Relaxed structures from a DFT study of Fe on Si's site at the Frank partial of interstitial type in Si (Fd-3m)

They can include metastable forms and reference structures, such as a clean host or a free molecule. Learned potentials proposed many of the starting structures, and made any amorphous part.

The defect in the dipole's cell (FeSi623, net moment 2 μB), relaxed in r2SCAN:
624
Lattice="20.0514 -20.3168 -0.0005 20.2121 20.3168 -0.0013 0 0 15.3992" pbc="T T T"
Si 25.357 -12.394 0.021
Si 18.643 -9.763 0.015
Si 20.891 -9.018 0.039
Si 14.137 -6.762 0.038
Si 25.567 6.795 0.03
Si 18.8 9.021 0.04
Si 21.048 9.77 0.017
Si 14.334 12.402 0.023
Si 25.371 -10.051 0.061
Si 27.656 -9.522 0.107
Si 27.651 -7.141 0.126
Si 20.912 -6.67 0.081
Si 29.915 -6.558 0.139
Si 23.189 -5.989 0.105
Si 16.371 -5.894 0.066
Si 23.226 -3.62 0.15
Si 16.383 -3.515 0.119
Si 11.799 -2.809 0.118
Si 18.661 -2.737 0.133
Si 21.045 2.748 0.135
Fe 28.02 2.749 0.13
Si 23.326 3.527 0.131
Si 16.456 3.605 0.144
Si 23.337 5.909 0.067
Si 16.498 5.981 0.103
Si 9.777 6.561 0.134
Si 18.778 6.669 0.081
Si 12.042 7.143 0.123
Si 12.038 9.525 0.107
Si 14.322 10.058 0.062
Si 29.927 -4.161 0.188
Si 25.504 -2.929 0.184
Si 18.712 -0.365 0.198
Si 20.988 0.376 0.202
Si 14.168 2.896 0.171
Si 9.758 4.165 0.178
Si 25.501 -0.53 0.315
Si 14.176 0.475 0.282
Si 11.915 -0.293 0.425
Si 27.713 0.277 0.532
Si 8.299 -1.336 1.469
Si 31.355 1.357 1.463
Si 6.011 -1.134 1.594
Si 33.719 -1.109 1.649
Si 33.648 1.154 1.593
Si 19.741 -19.147 1.746
Si 35.832 -1.939 1.734
Si 5.952 1.127 1.652
Si 3.841 1.956 1.735
Si 37.805 1.979 1.727
Si 22.085 18.35 1.728
Si 19.937 19.159 1.745
Si 17.552 -15.996 1.828
Si 19.749 -15.205 1.849
Si 6.385 -4.764 1.836
Si 8.503 -3.632 1.837
Si 31.086 3.659 1.76
Si 33.251 4.778 1.8
Si 22.128 16.008 1.831
Si 24.116 -16.061 1.866
Si 26.442 -13.252 1.945
Si 13.072 -13.21 1.853
Si 19.75 -12.875 1.893
Si 15.259 -12.234 1.879
Si 21.985 -12.148 1.917
Si 15.268 -9.875 1.919
Si 10.81 -9.569 1.882
Si 17.497 -9.021 1.944
Si 10.855 -7.191 1.882
Si 33.324 -4.729 1.9
Si 35.619 -4.241 1.868
Si 6.361 4.739 1.897
Si 26.747 6.003 1.919
Si 28.848 7.213 1.865
Si 22.198 9.029 1.945
Si 28.888 9.594 1.879
Si 24.425 9.889 1.919
Si 17.704 12.155 1.919
Si 24.432 12.247 1.883
Si 19.939 12.884 1.895
Si 26.613 13.227 1.86
Si 13.249 13.261 1.948
Si 19.934 15.215 1.851
Si 28.74 -10.441 2.036
Si 22.006 -9.814 1.961
Si 24.281 -9.189 1.989
Si 30.999 -7.494 2.048
Si 24.301 -6.828 2.028
Si 17.514 -6.659 1.988
Si 12.977 -6.028 1.967
Si 19.775 -5.888 2.01
Si 12.967 -3.592 2.034
Si 26.739 3.531 1.98
Si 19.92 5.892 2.009
Si 22.183 6.666 1.986
Si 15.39 6.828 2.025
Si 8.694 7.496 2.044
Si 15.41 9.191 1.988
Si 17.686 9.819 1.962
Si 10.955 10.444 2.036
Si 26.582 -6.215 2.058
Si 26.615 -3.813 2.098
Si 19.806 -3.524 2.055
Si 22.092 -2.799 2.077
Si 15.227 -2.735 2.051
Si 22.11 -0.423 2.139
Si 17.571 0.422 2.13
Si 24.468 2.719 2.057
Si 17.6 2.799 2.073
Si 10.794 3.158 2.137
Si 19.889 3.528 2.055
Si 13.073 3.802 2.086
Si 13.11 6.209 2.051
Si 28.897 -3.187 2.165
Si 15.304 -0.339 2.18
Si 24.373 0.323 2.193
Si 10.878 0.72 2.425
Si 28.794 -0.772 2.453
Si 8.826 -0.067 3.332
Si 30.841 0.076 3.328
Si 5.033 -1.924 3.541
Si 34.636 1.939 3.535
Si 32.523 -1.583 3.571
Si 2.878 -1.158 3.643
Si 36.794 1.173 3.639
Si 7.152 1.598 3.571
Si 20.755 -18.344 3.675
Si 16.44 -15.23 3.748
Si 36.835 -1.141 3.658
Si 2.841 1.155 3.659
Si 34.473 4.231 3.721
Si 18.922 18.356 3.674
Si 20.827 -16.002 3.768
Si 23.045 -15.264 3.793
Si 23.076 -12.951 3.839
Si 16.425 -12.908 3.799
Si 18.639 -12.102 3.821
Si 11.953 -10.232 3.808
Si 14.114 -9.164 3.847
Si 9.707 -6.538 3.797
Si 5.18 -4.214 3.751
Si 9.727 -4.147 3.784
Si 32.242 -3.871 3.822
Si 7.446 3.882 3.819
Si 29.946 4.16 3.761
Si 29.983 6.554 3.787
Si 32.117 7.72 3.783
Si 25.591 9.16 3.833
Si 27.742 10.249 3.805
Si 21.051 12.11 3.824
Si 27.785 12.615 3.788
Si 23.263 12.92 3.803
Si 16.613 12.96 3.841
Si 23.225 15.242 3.762
Si 16.64 15.275 3.796
Si 18.856 16.013 3.772
Si 25.356 -12.395 3.871
Si 25.371 -10.053 3.912
Si 18.645 -9.761 3.865
Si 20.894 -9.013 3.889
Si 14.132 -6.772 3.889
Si 20.918 -6.663 3.931
Si 16.365 -5.9 3.917
Si 23.339 5.898 3.908
Si 18.778 6.669 3.931
Si 25.582 6.752 3.862
Si 18.8 9.02 3.89
Si 21.048 9.769 3.866
Si 14.322 10.057 3.912
Si 14.335 12.401 3.873
Si 27.656 -9.525 3.959
Si 27.652 -7.145 3.979
Si 29.919 -6.57 3.995
Si 23.197 -5.977 3.956
Si 29.935 -4.179 4.049
Si 23.239 -3.601 3.999
Si 16.379 -3.519 3.97
Si 25.525 -2.896 4.03
Si 11.799 -2.81 3.969
Si 18.656 -2.741 3.984
Si 21.037 2.743 3.985
Si 27.893 2.793 3.956
Si 14.168 2.896 4.021
Si 23.318 3.519 3.978
Si 16.456 3.605 3.995
Si 9.759 4.165 4.028
Si 16.498 5.981 3.953
Si 9.778 6.561 3.984
Si 12.043 7.143 3.973
Si 12.038 9.525 3.958
Si 25.513 -0.474 4.146
Si 18.704 -0.369 4.05
Si 20.978 0.372 4.055
Si 14.175 0.475 4.132
Si 11.914 -0.293 4.276
Si 27.778 0.277 4.296
Si 8.299 -1.337 5.319
Si 31.375 1.345 5.317
Si 6.011 -1.134 5.443
Si 33.665 1.148 5.442
Si 33.729 -1.114 5.498
Si 5.952 1.128 5.501
Si 19.739 -19.146 5.594
Si 35.839 -1.944 5.584
Si 3.841 1.956 5.585
Si 37.803 1.979 5.574
Si 22.083 18.35 5.576
Si 19.935 19.159 5.594
Si 24.117 -16.062 5.715
Si 17.545 -15.995 5.668
Si 19.744 -15.205 5.693
Si 13.076 -13.208 5.704
Si 19.751 -12.874 5.741
Si 15.26 -12.232 5.728
Si 10.808 -9.573 5.732
Si 10.855 -7.193 5.731
Si 6.385 -4.766 5.685
Si 33.327 -4.73 5.749
Si 35.622 -4.245 5.719
Si 8.503 -3.632 5.686
Si 31.179 3.645 5.661
Si 6.361 4.739 5.747
Si 33.295 4.782 5.671
Si 28.84 7.211 5.723
Si 28.887 9.591 5.73
Si 24.435 12.237 5.725
Si 19.939 12.883 5.745
Si 26.613 13.224 5.708
Si 19.933 15.215 5.701
Si 22.127 16.009 5.68
Si 26.442 -13.253 5.795
Si 21.986 -12.146 5.766
Si 15.271 -9.874 5.769
Si 22.008 -9.811 5.811
Si 24.284 -9.185 5.838
Si 17.499 -9.019 5.793
Si 17.516 -6.657 5.837
Si 12.976 -6.03 5.817
Si 26.725 6.034 5.806
Si 22.188 6.662 5.834
Si 22.2 9.025 5.791
Si 15.411 9.191 5.839
Si 17.686 9.819 5.812
Si 24.43 9.874 5.76
Si 17.704 12.155 5.769
Si 13.251 13.26 5.798
Si 28.74 -10.442 5.886
Si 31.001 -7.498 5.904
Si 24.305 -6.822 5.877
Si 26.586 -6.205 5.906
Si 19.778 -5.884 5.86
Si 26.621 -3.798 5.946
Si 12.966 -3.593 5.884
Si 19.81 -3.52 5.904
Si 22.098 -2.791 5.926
Si 15.226 -2.735 5.902
Si 24.469 2.739 5.912
Si 17.599 2.798 5.924
Si 19.888 3.527 5.908
Si 26.725 3.596 5.883
Si 13.075 3.802 5.938
Si 19.923 5.891 5.858
Si 13.111 6.209 5.902
Si 15.391 6.828 5.875
Si 8.695 7.496 5.894
Si 10.956 10.441 5.889
Si 28.899 -3.157 6.002
Si 22.122 -0.415 5.986
Si 15.302 -0.34 6.031
Si 24.388 0.343 6.043
Si 17.569 0.422 5.982
Si 10.795 3.158 5.988
Si 28.811 -0.72 6.297
Si 10.879 0.72 6.275
Si 8.826 -0.066 7.181
Si 30.862 0.081 7.189
Si 5.032 -1.924 7.389
Si 32.534 -1.585 7.422
Si 7.152 1.597 7.421
Si 34.645 1.938 7.388
Si 20.753 -18.343 7.524
Si 2.877 -1.158 7.492
Si 36.838 -1.143 7.508
Si 2.84 1.155 7.509
Si 36.8 1.171 7.49
Si 18.925 18.354 7.524
Si 20.825 -16.001 7.614
Si 23.043 -15.263 7.641
Si 16.463 -15.228 7.604
Si 16.43 -12.906 7.648
Si 9.707 -6.537 7.646
Si 5.179 -4.213 7.599
Si 9.726 -4.147 7.633
Si 29.965 4.166 7.615
Si 34.507 4.23 7.584
Si 29.989 6.558 7.639
Si 32.122 7.722 7.632
Si 27.784 12.617 7.637
Si 23.264 12.917 7.646
Si 23.225 15.24 7.607
Si 16.641 15.273 7.647
Si 18.857 16.012 7.622
Si 23.078 -12.95 7.688
Si 25.357 -12.393 7.72
Si 18.642 -12.099 7.67
Si 11.955 -10.23 7.657
Si 18.648 -9.758 7.714
Si 14.116 -9.163 7.696
Si 20.897 -9.01 7.738
Si 14.133 -6.771 7.738
Si 32.244 -3.871 7.672
Si 7.445 3.882 7.669
Si 25.568 6.783 7.729
Si 18.801 9.019 7.739
Si 25.584 9.177 7.693
Si 21.051 9.766 7.715
Si 27.741 10.252 7.655
Si 21.052 12.108 7.672
Si 14.335 12.401 7.724
Si 16.614 12.959 7.692
Si 25.372 -10.05 7.761
Si 27.657 -9.52 7.807
Si 27.653 -7.138 7.827
Si 20.921 -6.659 7.781
Si 29.917 -6.556 7.842
Si 23.2 -5.972 7.805
Si 16.368 -5.898 7.766
Si 23.243 -3.595 7.848
Si 16.381 -3.518 7.819
Si 11.799 -2.81 7.818
Si 18.66 -2.738 7.833
Si 21.043 2.748 7.839
Si 27.901 2.821 7.829
Si 23.322 3.529 7.833
Si 16.46 3.605 7.849
Si 23.335 5.909 7.767
Si 16.5 5.98 7.803
Si 9.778 6.561 7.834
Si 18.781 6.668 7.781
Si 12.043 7.142 7.824
Si 12.039 9.524 7.81
Si 14.323 10.057 7.762
Si 29.934 -4.158 7.893
Si 25.529 -2.887 7.88
Si 18.711 -0.366 7.899
Si 20.987 0.376 7.904
Si 14.171 2.896 7.873
Si 9.758 4.165 7.878
Si 25.52 -0.465 7.996
Si 14.175 0.475 7.984
Si 11.914 -0.293 8.126
Si 27.779 0.302 8.147
Si 8.298 -1.335 9.168
Si 31.384 1.352 9.175
Si 6.01 -1.134 9.293
Si 33.672 1.149 9.295
Si 19.741 -19.148 9.445
Si 35.841 -1.945 9.436
Si 33.732 -1.113 9.353
Si 5.95 1.127 9.351
Si 3.84 1.956 9.434
Si 37.806 1.978 9.426
Si 22.085 18.348 9.426
Si 19.938 19.157 9.445
Si 17.561 -15.996 9.522
Si 19.754 -15.204 9.545
Si 6.383 -4.761 9.533
Si 8.502 -3.63 9.534
Si 31.197 3.654 9.511
Si 33.311 4.787 9.519
Si 22.13 16.005 9.529
Si 24.113 -16.061 9.564
Si 26.442 -13.252 9.644
Si 13.084 -13.203 9.552
Si 19.754 -12.872 9.59
Si 15.266 -12.228 9.576
Si 21.989 -12.144 9.616
Si 15.274 -9.871 9.617
Si 10.81 -9.568 9.581
Si 17.502 -9.016 9.642
Si 10.856 -7.189 9.58
Si 33.326 -4.728 9.601
Si 35.622 -4.245 9.569
Si 6.359 4.74 9.596
Si 28.845 7.22 9.573
Si 22.198 9.029 9.645
Si 28.889 9.599 9.578
Si 24.422 9.895 9.611
Si 17.705 12.154 9.619
Si 24.43 12.251 9.577
Si 19.94 12.882 9.594
Si 26.611 13.231 9.555
Si 13.25 13.262 9.648
Si 19.935 15.214 9.55
Si 28.74 -10.441 9.735
Si 22.01 -9.809 9.66
Si 24.286 -9.182 9.687
Si 24.307 -6.819 9.726
Si 17.519 -6.654 9.687
Si 12.978 -6.028 9.666
Si 19.781 -5.881 9.709
Si 12.967 -3.591 9.733
Si 19.923 5.892 9.711
Si 26.727 6.053 9.662
Si 22.186 6.665 9.691
Si 15.391 6.828 9.725
Si 8.694 7.496 9.743
Si 15.411 9.191 9.688
Si 17.687 9.819 9.662
Si 10.955 10.446 9.737
Si 30.999 -7.49 9.751
Si 26.587 -6.2 9.755
Si 26.623 -3.792 9.796
Si 19.814 -3.517 9.754
Si 22.102 -2.787 9.777
Si 15.228 -2.734 9.751
Si 22.129 -0.41 9.836
Si 17.575 0.423 9.832
Si 24.484 2.749 9.769
Si 17.609 2.799 9.778
Si 10.793 3.158 9.837
Si 19.904 3.529 9.766
Si 26.739 3.618 9.755
Si 13.073 3.801 9.787
Si 13.111 6.208 9.751
Si 28.899 -3.143 9.854
Si 15.307 -0.338 9.881
Si 24.396 0.351 9.896
Si 10.877 0.72 10.125
Si 28.808 -0.703 10.156
Si 8.825 -0.067 11.031
Si 30.86 0.092 11.046
Si 5.033 -1.924 11.24
Si 34.645 1.939 11.244
Si 32.53 -1.58 11.273
Si 2.877 -1.159 11.342
Si 36.8 1.17 11.342
Si 7.151 1.597 11.271
Si 20.754 -18.344 11.375
Si 36.839 -1.143 11.36
Si 2.84 1.154 11.359
Si 34.517 4.233 11.432
Si 18.925 18.354 11.375
Si 20.827 -16.001 11.469
Si 23.044 -15.263 11.493
Si 16.471 -15.226 11.453
Si 23.077 -12.95 11.538
Si 16.434 -12.904 11.496
Si 18.646 -12.097 11.519
Si 11.959 -10.223 11.506
Si 14.119 -9.159 11.545
Si 9.707 -6.531 11.494
Si 5.181 -4.214 11.451
Si 9.726 -4.143 11.482
Si 32.24 -3.867 11.523
Si 7.444 3.882 11.518
Si 29.985 4.182 11.458
Si 29.997 6.573 11.488
Si 32.129 7.731 11.478
Si 25.58 9.199 11.539
Si 27.739 10.268 11.498
Si 21.051 12.111 11.523
Si 27.783 12.629 11.483
Si 23.263 12.921 11.501
Si 16.614 12.96 11.542
Si 23.225 15.242 11.461
Si 16.641 15.274 11.497
Si 18.858 16.011 11.471
Si 25.357 -12.393 11.57
Si 25.372 -10.05 11.61
Si 18.65 -9.757 11.563
Si 20.898 -9.009 11.588
Si 14.135 -6.767 11.587
Si 20.922 -6.658 11.63
Si 16.37 -5.895 11.615
Si 23.343 5.913 11.622
Si 18.778 6.669 11.632
Si 25.566 6.812 11.572
Si 18.8 9.021 11.59
Si 21.049 9.77 11.566
Si 14.322 10.058 11.611
Si 14.335 12.402 11.573
Si 27.657 -9.521 11.656
Si 27.653 -7.138 11.675
Si 29.915 -6.551 11.691
Si 23.201 -5.97 11.655
Si 29.928 -4.151 11.746
Si 23.245 -3.594 11.699
Si 16.384 -3.515 11.669
Si 25.53 -2.884 11.731
Si 11.799 -2.808 11.667
Si 18.662 -2.736 11.683
Si 18.717 -0.363 11.75
Si 21.069 2.751 11.701
Si 27.925 2.845 11.707
Si 14.169 2.896 11.72
Si 23.366 3.532 11.706
Si 16.456 3.605 11.695
Si 9.757 4.165 11.727
Si 16.499 5.981 11.653
Si 9.778 6.562 11.683
Si 12.042 7.143 11.672
Si 12.038 9.525 11.657
Si 20.996 0.379 11.757
Si 14.176 0.475 11.832
Si 25.522 -0.46 11.851
Si 11.915 -0.292 11.975
Si 27.777 0.316 12.014
Si 8.298 -1.336 13.019
Si 31.373 1.367 13.037
Si 6.011 -1.134 13.143
Si 33.661 1.152 13.148
Si 33.726 -1.111 13.203
Si 5.951 1.127 13.201
Si 19.741 -19.147 13.295
Si 35.837 -1.943 13.286
Si 3.84 1.956 13.284
Si 37.805 1.979 13.277
Si 22.085 18.349 13.278
Si 19.937 19.158 13.296
Si 24.115 -16.062 13.415
Si 17.554 -15.996 13.378
Si 19.75 -15.205 13.399
Si 13.092 -13.197 13.397
Si 19.751 -12.874 13.442
Si 15.272 -12.225 13.424
Si 10.814 -9.555 13.428
Si 10.857 -7.181 13.428
Si 6.385 -4.764 13.385
Si 33.325 -4.728 13.45
Si 35.62 -4.243 13.418
Si 8.503 -3.631 13.385
Si 31.202 3.679 13.362
Si 6.36 4.739 13.446
Si 33.322 4.795 13.364
Si 28.851 7.26 13.414
Si 28.89 9.627 13.421
Si 24.431 12.249 13.431
Si 19.939 12.883 13.445
Si 26.614 13.228 13.409
Si 19.934 15.215 13.401
Si 22.129 16.007 13.381
Si 26.442 -13.252 13.494
Si 21.987 -12.146 13.466
Si 15.276 -9.868 13.466
Si 22.008 -9.812 13.51
Si 24.284 -9.186 13.537
Si 17.503 -9.015 13.491
Si 17.519 -6.653 13.536
Si 12.979 -6.023 13.515
Si 26.735 6.102 13.497
Si 22.184 6.669 13.539
Si 22.198 9.031 13.495
Si 15.41 9.192 13.538
Si 17.686 9.82 13.512
Si 24.424 9.892 13.468
Si 17.705 12.155 13.47
Si 13.249 13.262 13.497
Si 28.74 -10.441 13.584
Si 30.998 -7.492 13.598
Si 24.304 -6.823 13.576
Si 26.585 -6.206 13.603
Si 19.781 -5.88 13.558
Si 26.618 -3.801 13.646
Si 12.968 -3.589 13.582
Si 19.815 -3.515 13.603
Si 22.104 -2.786 13.627
Si 15.229 -2.733 13.6
Si 17.602 2.799 13.622
Si 19.892 3.529 13.607
Si 13.072 3.802 13.635
Si 19.922 5.893 13.56
Si 13.11 6.209 13.6
Si 15.39 6.828 13.574
Si 8.694 7.497 13.593
Si 10.955 10.445 13.586
Si 28.889 -3.137 13.707
Si 22.14 -0.405 13.689
Si 15.306 -0.338 13.729
Si 17.573 0.423 13.679
Si 24.554 2.753 13.658
Si 10.793 3.158 13.686
Si 26.839 3.701 13.66
Si 24.415 0.348 13.763
Si 28.763 -0.687 14.042
Si 10.878 0.72 13.975
Si 8.825 -0.067 14.881
Si 30.836 0.083 14.89
Si 5.034 -1.925 15.09
Si 32.519 -1.582 15.119
Si 7.152 1.597 15.121
Si 34.641 1.939 15.093
Si 20.754 -18.343 15.225
Si 2.878 -1.158 15.193
Si 36.837 -1.142 15.209
Si 2.841 1.155 15.209
Si 36.797 1.172 15.192
Si 29.901 4.291 15.226
Si 18.924 18.355 15.225
Si 20.827 -16.001 15.319
Si 23.045 -15.264 15.343
Si 16.456 -15.229 15.309
Si 16.426 -12.908 15.349
Si 9.708 -6.535 15.346
Si 5.181 -4.214 15.301
Si 9.727 -4.145 15.334
Si 34.496 4.231 15.29
Si 30.029 6.632 15.322
Si 32.152 7.763 15.324
Si 27.785 12.621 15.339
Si 23.225 15.242 15.312
Si 16.64 15.275 15.347
Si 18.857 16.012 15.321
Si 23.076 -12.95 15.389
Si 18.639 -12.103 15.371
Si 11.967 -10.202 15.354
Si 14.125 -9.15 15.395
Si 32.24 -3.87 15.371
Si 7.445 3.882 15.368
Si 25.583 9.187 15.396
Si 27.743 10.257 15.356
Si 21.051 12.111 15.374
Si 23.263 12.92 15.353
Si 16.613 12.961 15.392
